Relaxed structures from a DFT study of the aqueous cleavage of the Si-H bond of Si(SiH3)(SnH3)(OH)-H (a cluster model of SiGeSn) by F⁻; 3 further explicit waters

They can include metastable forms and fragments. Learned potentials proposed many of the starting structures.

The reactants' complex (1 F, 14 H, 4 O, 2 Si and 1 Sn atoms, charge -1, singlet), relaxed in B3LYP-D4 in a continuum of water:
22
pbc="F F F"
O 0.48 -0.483 1.593
Si -1.115 -0.311 1.173
Si -1.984 1.783 1.799
Sn -1.502 -0.672 -1.368
H -1.855 -1.377 1.901
F 2.134 0.716 0.157
O 1.705 -2.908 0.747
O 0.936 2.562 -1.257
O 2.506 -1.304 -1.452
H 1.164 0.036 1.041
H -1.878 2.012 3.267
H -3.421 1.857 1.416
H -1.259 2.88 1.106
H -1.25 0.768 -2.28
H -0.458 -1.865 -2.038
H -3.118 -1.169 -1.694
H 2.046 -2.481 -0.07
H 1.238 -2.168 1.186
H 0.165 2.114 -1.637
H 1.386 1.858 -0.718
H 1.703 -1.349 -1.993
H 2.377 -0.499 -0.878

The products' complex (1 F, 14 H, 4 O, 2 Si and 1 Sn atoms, charge -1, singlet), relaxed in B3LYP-D4 in a continuum of water:
22
pbc="F F F"
O -0.935 1.225 0.155
Si -1.039 0.125 -0.984
Si -2.884 -1.332 -0.742
Sn 1.173 -1.236 -1.252
H 1.669 2.598 -2.547
F -1.262 0.822 -2.472
O 1.497 1.826 0.989
O 1.651 -0.379 2.612
O -1.176 0.18 2.673
H 1.305 2.834 -1.922
H -4.165 -0.59 -0.566
H -3.03 -2.225 -1.926
H -2.69 -2.198 0.453
H 1.491 -2.223 0.13
H 1.175 -2.325 -2.593
H 2.575 -0.251 -1.445
H 0.575 1.64 0.631
H 2.082 1.755 0.22
H 1.688 0.409 2.011
H 1.707 -1.138 2.01
H -1.16 0.579 1.765
H -0.246 -0.097 2.801

The products' complex (1 F, 14 H, 4 O, 2 Si and 1 Sn atoms, charge -1, singlet), relaxed in B3LYP-D4 in a continuum of water:
22
pbc="F F F"
O -0.969 1.21 0.176
Si -1.065 0.125 -0.979
Si -2.91 -1.336 -0.761
Sn 1.147 -1.234 -1.256
H 1.66 2.269 -2.103
F -1.282 0.841 -2.458
O 1.441 1.877 1.013
O 1.708 -0.351 2.583
O -1.137 0.114 2.679
H 1.512 2.996 -2.274
H -4.192 -0.597 -0.587
H -3.047 -2.221 -1.952
H -2.72 -2.21 0.43
H 1.495 -2.187 0.143
H 1.127 -2.354 -2.571
H 2.545 -0.253 -1.501
H 0.526 1.664 0.65
H 2.017 1.909 0.235
H 1.709 0.445 1.992
H 1.78 -1.101 1.972
H -1.148 0.528 1.779
H -0.197 -0.133 2.791

A reactant or product on its own (8 H, 1 O, 2 Si and 1 Sn atoms, singlet), relaxed in B3LYP-D4 in a continuum of water:
12
pbc="F F F"
O 0.181 2.205 0.418
Si -0.113 0.792 -0.434
Si -2.02 -0.322 0.376
Sn 1.94 -0.792 -0.4
H 0.368 2.132 1.366
H -0.35 1.253 -1.826
H -2.27 -1.538 -0.446
H -1.803 -0.744 1.786
H -3.23 0.543 0.328
H 3.353 -0.014 -0.996
H 2.283 -1.332 1.196
H 1.662 -2.184 -1.368

A reactant or product on its own (1 F, 7 H, 1 O, 2 Si and 1 Sn atoms, singlet), relaxed in B3LYP-D4 in a continuum of water:
12
pbc="F F F"
O -1.023 0.415 -1.806
Si -0.635 -0.207 -0.325
F -1.701 -1.417 -0.01
Si -1.053 1.502 1.234
Sn 1.729 -1.278 -0.3
H -0.752 -0.052 -2.612
H -0.803 0.987 2.605
H -2.461 1.971 1.135
H -0.134 2.638 0.966
H 2.925 -0.059 -0.46
H 2.004 -2.114 1.172
H 1.904 -2.386 -1.599
